Relaxed structures from a DFT study of a Ga vacancy near the interface of Al2O3 on GaN(0001)

They can include metastable forms and reference structures, such as a clean host or a free molecule. Learned potentials proposed many of the starting structures, and made any amorphous part.

A periodic cell (Al104Ga149H8N150O158, charge -3), relaxed in HSE06:
569
Lattice="11.037 11.47 0 -11.92 11.47 0 -0.3313 -0.3754 23.6772" pbc="T T T"
N -3.616 5.497 0.04
N 0.791 10.088 0.02
N -4.06 16.976 0.042
N 0.35 21.564 0.037
N 2.526 4.004 0.08
N -0.523 4.783 0.12
N -4.519 8.551 0.145
N 6.962 8.56 0.149
N -3.181 13.928 0.107
N 8.301 13.928 0.116
N 2.089 15.48 0.089
N -0.968 16.269 0.093
N 0.336 1.691 0.2
N 4.749 6.268 0.161
N 1.684 7.062 0.241
N -7.574 9.368 0.188
N 3.907 9.367 0.18
N -5.381 11.644 0.229
N 6.098 11.648 0.232
N -0.106 13.162 0.177
N 4.306 17.739 0.172
N -1.434 7.828 0.276
N -2.326 10.881 0.276
N 9.152 10.895 0.285
N 1.243 18.54 0.258
N -1.878 19.314 0.298
Ga -8.934 10.631 0.745
Ga 2.542 10.629 0.74
Ga -6.758 12.956 0.677
Ga 4.716 12.957 0.68
Ga -9.761 13.667 0.711
Ga 1.715 13.665 0.701
Ga -4.56 15.213 0.674
Ga 6.912 15.211 0.682
Ga -1.004 3.014 0.781
Ga 1.224 5.247 0.804
Ga -1.9 6.005 0.803
Ga -4.923 6.751 0.776
Ga 3.48 7.575 0.814
Ga 0.341 8.36 0.828
Ga -5.807 9.83 0.828
Ga 5.666 9.834 0.83
Ga -0.513 11.342 0.789
Ga -3.616 12.203 0.847
Ga -1.443 14.492 0.753
Ga -7.608 15.945 0.755
Ga 3.87 15.943 0.762
Ga 0.773 16.716 0.794
Ga -2.339 17.476 0.796
Ga -5.366 18.225 0.775
Ga 3.039 19.046 0.824
Ga -0.1 19.832 0.838
Ga -0.956 22.811 0.805
Ga -2.793 9.078 0.879
Ga 8.68 9.089 0.892
Ga 7.855 12.206 0.862
N 2.113 2.209 2.676
N -0.978 2.982 2.728
N 4.307 4.497 2.711
N 1.227 5.268 2.736
N -1.865 6.019 2.745
N -4.947 6.793 2.731
N 6.53 6.796 2.73
N 3.439 7.567 2.738
N 0.354 8.337 2.748
N -8.939 10.63 2.708
N 2.541 10.63 2.69
N -0.524 11.383 2.718
N 10.952 11.383 2.744
N -6.735 12.919 2.662
N 4.746 12.922 2.659
N 1.673 13.683 2.656
N -1.419 14.455 2.702
N -4.524 15.206 2.671
N 6.953 15.207 2.677
N 3.867 15.968 2.718
N 0.784 16.742 2.737
N -2.307 17.494 2.747
N -2.758 9.093 2.788
N 8.72 9.101 2.811
N -5.829 9.861 2.76
N 5.65 9.865 2.757
N -3.632 12.17 2.766
N 7.844 12.171 2.784
N 2.996 19.04 2.758
N -0.088 19.81 2.771
Ga -8.485 12.416 3.348
Ga 2.986 12.413 3.344
Ga -6.278 14.694 3.336
Ga 5.197 14.69 3.346
Ga 0.353 1.708 3.367
Ga 2.547 3.99 3.37
Ga -0.534 4.765 3.4
Ga -3.633 5.508 3.37
Ga 4.758 6.285 3.365
Ga 1.673 7.057 3.396
Ga -1.416 7.814 3.394
Ga -4.515 8.576 3.41
Ga 6.949 8.578 3.415
Ga -7.606 9.365 3.376
Ga 3.863 9.363 3.374
Ga 0.795 10.12 3.412
Ga -2.295 10.887 3.394
Ga 9.175 10.893 3.408
Ga -5.405 11.663 3.372
Ga 6.058 11.662 3.382
Ga -0.087 13.175 3.353
Ga -3.186 13.959 3.371
Ga 8.283 13.964 3.382
Ga 2.105 15.45 3.364
Ga -0.979 16.222 3.389
Ga -4.079 16.976 3.361
Ga 4.324 17.749 3.366
Ga 1.231 18.518 3.396
Ga -1.864 19.279 3.392
Ga 0.354 21.591 3.407
N 0.347 1.704 5.321
N -2.74 2.479 5.334
N 2.541 3.992 5.321
N -0.533 4.763 5.346
N -3.627 5.526 5.315
N 4.763 6.293 5.311
N 1.676 7.047 5.317
N -1.424 7.819 5.315
N -4.515 8.595 5.345
N -7.613 9.366 5.323
N 3.871 9.352 5.298
N 0.786 10.116 5.323
N -2.302 10.881 5.314
N -5.402 11.661 5.314
N 6.069 11.659 5.325
N -8.496 12.415 5.302
N 2.983 12.43 5.276
N -0.085 13.186 5.283
N -3.173 13.945 5.321
N -6.275 14.7 5.292
N 5.202 14.703 5.3
N 2.101 15.47 5.318
N -0.976 16.23 5.336
N -4.069 16.993 5.309
N 4.319 17.77 5.315
N 1.223 18.523 5.342
N -1.857 19.288 5.339
N 0.341 21.587 5.348
N 6.965 8.596 5.35
N 9.181 10.893 5.351
Ga 4.316 4.508 5.933
Ga 3.873 15.976 5.933
Ga -0.091 -0.071 5.996
Ga 2.106 2.216 5.979
Ga -0.969 2.983 5.987
Ga -4.075 3.752 5.962
Ga 1.229 5.293 6.011
Ga -1.857 6.056 5.986
Ga -4.942 6.807 5.955
Ga 6.528 6.801 5.954
Ga -8.044 7.576 5.954
Ga 3.423 7.583 5.959
Ga 0.351 8.346 6.04
Ga -2.717 9.105 5.979
Ga 8.739 9.099 5.977
Ga -5.837 9.879 5.961
Ga 5.609 9.874 5.982
Ga -8.932 10.64 5.976
Ga 2.534 10.636 6.016
Ga -0.52 11.39 6.028
Ga -3.611 12.146 5.975
Ga 7.834 12.161 5.972
Ga -6.728 12.924 5.952
Ga 4.723 12.919 5.973
Ga 1.66 13.669 5.973
Ga -1.396 14.426 5.992
Ga -4.505 15.208 5.951
Ga 0.783 16.734 5.99
Ga -2.307 17.498 5.965
Ga -0.097 19.799 5.988
N 2.721 10.7 7.847
N 2.097 2.197 7.937
N -0.961 2.961 7.945
N -4.068 3.757 7.91
N 4.321 4.512 7.875
N -1.899 6.013 7.924
N -4.944 6.83 7.898
N 6.546 6.814 7.896
N -8.054 7.589 7.903
N 3.436 7.574 7.901
N 0.304 8.138 7.871
N -2.722 9.1 7.921
N -5.854 9.89 7.905
N 5.666 9.873 7.92
N -8.946 10.638 7.923
N -0.657 11.534 7.86
N -3.665 12.151 7.916
N 7.846 12.153 7.924
N -6.757 12.931 7.896
N 4.753 12.968 7.914
N 1.661 13.699 7.931
N -1.403 14.483 7.942
N -4.504 15.217 7.896
N 3.871 16.005 7.88
N -2.314 17.518 7.912
N -0.09 19.797 7.941
N -3.144 20.574 7.924
N -0.076 -0.082 7.95
N 1.239 5.231 7.97
N 0.78 16.752 7.962
Ga -2.745 2.469 8.533
Ga 2.575 3.981 8.546
Ga -6.707 6.318 8.489
Ga 4.76 6.315 8.487
Ga -4.485 8.637 8.512
Ga 6.983 8.619 8.511
Ga -7.611 9.377 8.536
Ga 3.812 9.395 8.533
Ga 6.044 11.673 8.546
Ga -3.165 13.918 8.52
Ga -6.277 14.712 8.503
Ga 5.194 14.725 8.508
Ga 2.127 15.453 8.54
Ga -4.075 17 8.548
Ga 0.348 1.687 8.625
Ga -0.565 4.781 8.566
Ga -3.636 5.547 8.555
Ga 1.651 7.111 8.566
Ga -1.365 7.824 8.572
Ga -10.688 10.098 8.605
Ga -2.227 10.893 8.563
Ga 9.187 10.894 8.571
Ga -5.411 11.685 8.55
Ga -8.498 12.411 8.584
Ga 2.952 12.371 8.565
Ga -0.092 13.11 8.601
Ga -1.017 16.243 8.576
Ga 1.238 18.536 8.573
Ga -1.853 19.274 8.578
N -6.692 6.342 10.417
N 4.785 6.323 10.415
N -4.484 8.685 10.449
N 7 8.668 10.447
N -6.282 14.732 10.434
N -2.74 2.47 10.476
N 2.604 3.978 10.514
N -3.67 5.55 10.522
N -1.411 7.757 10.546
N -7.623 9.394 10.479
N 3.862 9.377 10.492
N -2.261 10.906 10.529
N 9.215 10.902 10.522
N -5.435 11.729 10.5
N 6.035 11.726 10.522
N -8.52 12.41 10.542
N -3.177 13.941 10.464
N 5.19 14.747 10.453
N 2.163 15.464 10.516
N -4.102 17.008 10.51
N -1.848 19.241 10.533
N 0.346 1.649 10.63
N -0.602 4.752 10.554
N 1.703 7.024 10.57
N -10.674 10.039 10.571
N 2.953 12.42 10.557
N -0.097 13.133 10.627
N -1.044 16.242 10.557
N 1.259 18.512 10.563
N 0.81 10.009 10.798
Ga -4.077 3.743 11.033
Ga 1.226 5.233 10.997
Ga 5.622 9.91 11.048
Ga -4.518 15.193 11.048
Ga 0.779 16.696 11.008
Ga -1.003 2.949 11.132
Ga 4.38 4.564 11.066
Ga -4.955 6.898 11.069
Ga 6.515 6.871 11.054
Ga -7.986 7.608 11.077
Ga 3.479 7.594 11.082
Ga -2.677 9.129 11.076
Ga 8.772 9.121 11.078
Ga -5.836 9.938 11.057
Ga 4.683 13.006 11.116
Ga -1.443 14.411 11.117
Ga 3.933 16.056 11.072
Ga 2.126 2.229 11.206
Ga 0.358 8.28 11.219
Ga -8.936 10.63 11.2
Ga 2.5 10.604 11.178
Ga -3.623 12.151 11.152
Ga 7.834 12.157 11.157
Ga -6.762 12.998 11.164
Ga 1.654 13.692 11.176
Ga -0.102 19.727 11.232
Ga -1.938 6.045 11.256
Ga -11.99 11.287 11.283
Ga -0.475 11.257 11.269
Ga -2.39 17.506 11.268
H 7.875 12.138 12.699
H -3.636 12.164 12.697
O 1.089 5.043 12.842
O -4.875 7.421 12.837
O 6.595 7.367 12.826
O 0.688 16.481 12.846
O -7.599 7.545 12.882
O 3.886 7.47 12.895
O -2.384 9 12.927
O 5.369 9.923 12.885
O -6.144 10.011 12.879
O -7.092 13.389 12.948
O -4.584 14.857 12.883
O 6.893 14.88 12.873
O -7.165 16.221 12.923
O 4.338 16.312 12.932
O -2.851 20.458 12.912
O 4.313 13.558 12.951
O 1.843 2.472 13.057
O -1.083 3.01 13.083
O -2.458 6.142 13.132
O -8.92 10.857 13.091
O 2.622 10.947 13.137
O 1.46 13.923 13.117
O -1.502 14.481 13.06
O -2.914 17.63 13.116
O -0.205 19.369 13.137
O -0.691 22.198 13.086
O 0.207 7.878 13.234
O -0.297 10.847 13.198
Al -3.774 19.157 13.649
Al -3.305 7.706 13.66
Al -6.296 14.769 13.741
Al 5.244 14.91 13.749
Al 0.508 3.605 13.787
Al 5.316 8.304 13.8
Al -6.167 8.404 13.802
Al 0.102 15.014 13.779
Al -2.743 2.909 13.888
Al 4.011 6.035 13.928
Al 0.82 6.393 13.943
Al 4.203 10.751 13.946
Al -7.308 10.906 13.935
Al -3.16 14.371 13.875
Al 3.565 17.595 13.921
Al 0.39 17.875 13.892
Al -0.87 9.284 14.024
Al -1.357 20.688 14.047
Al 2.909 13.647 14.106
Al -10.346 11.158 14.289
Al 1.142 11.235 14.331
Al -9.088 13.887 14.548
O 8.213 12.798 14.737
O -0.308 5.242 14.832
O 2.412 6.191 14.781
O -3.24 12.805 14.76
O -0.817 16.94 14.757
O 1.969 17.699 14.762
Al -2.166 5.743 14.903
O -4.504 8.637 14.863
O 6.969 8.587 14.86
O 5.065 11.931 14.942
Al -2.592 17.236 14.907
O -6.388 6.891 15.044
O 4.273 9.338 14.998
O -7.246 9.425 14.97
O -6.381 11.934 15.021
O 3.713 15.024 14.988
O -7.798 15.061 15.012
O 5.097 6.808 15.058
O -1.894 7.597 15.125
O -2.335 19.143 15.102
O 0.414 0.803 15.152
O -2.499 4.019 15.194
O 9.457 10.251 15.21
O -8.88 12.233 15.228
O 2.614 12.298 15.241
O 0.006 12.351 15.221
O -5.255 14.441 15.234
O 6.24 14.44 15.212
O -2.908 15.489 15.178
O 0.281 21.134 15.234
O 0.763 9.721 15.272
O -2.004 10.238 15.251
Al 9.704 11.971 15.346
O 1.339 3.159 15.372
Al -1.74 11.972 15.365
Al 6.572 12.609 15.544
O 0.395 14.903 15.529
Al -4.881 12.638 15.591
O -3.981 5.917 15.686
O -4.387 17.388 15.667
Al 7.999 9.586 15.932
Al -3.496 9.64 15.95
Al -4.976 7.33 16.117
Al 6.508 7.29 16.127
Al -4.01 4.204 16.314
Al -4.422 15.673 16.298
Al 2.395 6.459 16.532
O 7.249 11.048 16.509
Al -7.415 12.298 16.501
Al 4.033 12.307 16.488
Al -0.556 16.287 16.451
Al 1.92 17.886 16.532
Al 0.615 1.959 16.628
Al -0.197 5.025 16.625
Al -7.451 9.118 16.649
O -4.216 11.092 16.556
Al 4.056 9.115 16.685
Al 0.108 13.469 16.685
Al -7.555 15.421 16.737
Al 3.903 15.387 16.72
O -1.154 1.409 16.832
O -8.957 8.169 16.846
O 2.553 8.193 16.868
Al 0.983 9.156 16.903
O -1.619 12.818 16.903
Al 0.542 20.627 16.887
O -1.768 5.812 16.986
O 0.744 6.4 16.968
Al -1.871 7.596 17.014
O -2.169 17.235 16.959
O 0.318 17.67 17.025
Al -2.282 19.012 17.022
O -3.517 8.276 17.099
O -3.935 19.714 17.101
O -5.775 12.888 17.209
O 5.708 12.863 17.151
O -6.176 8.039 17.344
O -8.098 13.829 17.298
O 3.391 13.817 17.324
O 3.251 5.204 17.43
O 5.324 8.019 17.355
O -0.692 8.864 17.442
O -7.526 10.726 17.446
O 3.966 10.736 17.439
O 5.484 15.935 17.381
O -5.986 15.982 17.379
O 2.838 16.662 17.413
O -1.122 20.316 17.423
O -0.063 3.516 17.514
O -0.652 14.953 17.68
O -2.969 3.795 17.788
O -3.432 15.243 17.794
Al -1.898 2.443 18.017
Al 6.714 11.799 18.027
Al -4.759 11.833 18.078
O -10.436 12.852 18.109
Al -2.308 13.924 18.072
O 1.046 12.882 18.155
O -9.921 9.869 18.477
O 1.561 9.872 18.492
Al -2.419 5.343 18.708
O 8.054 12.624 18.722
Al -2.83 16.785 18.678
O -3.433 12.651 18.79
O -1.78 7.216 19.021
Al -8.595 13.798 18.991
Al 2.835 13.791 18.989
O -2.195 18.669 18.994
Al -6.422 7.669 19.06
Al 5.074 7.667 19.074
Al -1.217 9.269 19.125
Al -1.649 20.744 19.098
O -5.583 10.781 19.235
O 5.905 10.783 19.222
Al -10.401 11.454 19.208
Al 1.068 11.455 19.227
Al -6.009 16.105 19.2
Al 5.439 16.097 19.199
O 2.129 3.666 19.345
Al -7.401 10.644 19.339
Al 4.08 10.65 19.345
O -0.642 10.985 19.33
O -1.082 22.47 19.295
Al 0.303 3.448 19.389
Al 2.937 5.307 19.376
O -6.834 6.005 19.426
O 4.656 6.004 19.437
O -7.746 8.806 19.416
O 3.747 8.808 19.405
O -2.807 10.096 19.357
O 8.681 10.097 19.35
O 1.666 15.15 19.353
Al 2.48 16.778 19.369
O -0.924 2.173 19.511
O -0.772 4.943 19.458
O 1.689 6.634 19.481
Al -0.165 14.905 19.459
O 1.243 18.114 19.495
Al 1.944 8.442 19.648
O -8.531 12.074 19.592
O 2.949 12.07 19.604
O -1.372 13.61 19.614
O -1.268 16.392 19.619
O -3.95 5.191 19.708
Al -2.077 11.937 19.698
Al 9.407 11.948 19.669
O 4.353 14.746 19.695
O -7.109 14.75 19.681
O -4.372 16.675 19.705
Al 1.491 19.915 19.654
Al -0.187 6.651 19.807
Al -0.629 18.119 19.817
O -5 8.087 19.936
O 6.493 8.097 19.947
Al -4.381 9.676 19.861
Al 7.109 9.686 19.865
O 0.122 8.486 20.079
O -0.329 19.975 20.077
O -10.351 11.2 21.133
O 1.136 11.191 21.141
O 0.537 3.613 21.312
O 3.054 5.118 21.302
O -7.513 10.619 21.314
O 3.979 10.617 21.311
O 0.107 15.076 21.349
O 2.609 16.593 21.307
O -2.635 12.067 21.426
O 8.862 12.093 21.402
O -5.198 13.554 21.353
O 6.289 13.574 21.353
O -9.447 8.667 21.471
O 2.044 8.659 21.462
O -8.519 13.75 21.543
O -6.107 16.243 21.535
O 5.362 16.248 21.543
O -2.516 3.853 21.586
O -0.696 6.308 21.551
O -4.251 9.741 21.629
O 7.239 9.76 21.632
O 2.957 13.75 21.553
Al -6.677 14.417 21.572
Al 4.793 14.419 21.567
O -2.976 15.324 21.6
O -1.105 17.834 21.585
Al -3.881 5.123 21.66
O -3.465 6.913 21.72
O -6.662 7.642 21.744
O 4.828 7.642 21.739
O -1.46 9.248 21.725
Al -8.76 11.923 21.676
Al 2.724 11.922 21.676
Al -4.313 16.602 21.651
O -3.892 18.396 21.728
O -1.894 20.743 21.745
Al 0.474 9.59 21.759
Al 0.027 21.067 21.763
Al 2.235 3.636 21.873
Al -0.87 4.514 21.917
Al -4.857 8.058 21.889
Al 6.633 8.069 21.894
Al -3.579 13.596 21.897
Al 7.901 13.604 21.908
Al 1.8 15.111 21.886
Al -1.321 16.013 21.857
Al 4.482 5.893 21.979
Al -7.822 9.007 22.012
Al 3.665 9.006 22.01
Al 4.031 17.364 21.988
Al -1.853 7.514 22.131
Al -2.728 10.453 22.142
Al 8.759 10.478 22.146
Al -2.286 19.007 22.152
H -0.456 12.772 22.836
H -0.016 1.297 22.859
H 1.348 6.71 22.901
H -5.678 11.239 22.888
H 5.805 11.243 22.891
H 0.899 18.194 22.918
N 2.653 11.982 23.644
N -8.828 11.984 23.65
N -6.663 14.34 23.652
N 4.816 14.34 23.654
